Relaxed structures from a DFT study of gaseous MoHF5; name: pentafluorohydridomolybdenum

They can include metastable forms and fragments. An ion may have rearranged or come apart. Learned potentials proposed many of the starting structures.

The cation of MoHF5 (5 F, 1 H and 1 Mo atoms, charge +1, doublet), relaxed in ωB97X-D3(BJ):
7
pbc="F F F"
Mo 0.615 0.006 0.025
H -2.354 -0.014 -0.088
F 2.353 -0.108 0.409
F -0.121 -0.679 1.508
F -1.563 0.201 -0.545
F 0.573 -1.175 -1.291
F 0.497 1.769 -0.017

The anion of MoHF5 (5 F, 1 H and 1 Mo atoms, charge -1, doublet), relaxed in ωB97X-D3(BJ):
7
pbc="F F F"
Mo 0.075 0.007 0.015
H -1.259 0.137 1.06
F 1.019 -0.275 -1.652
F 0.311 -1.827 0.476
F 1.176 0.364 1.463
F -1.414 -0.299 -1.088
F 0.091 1.891 -0.274
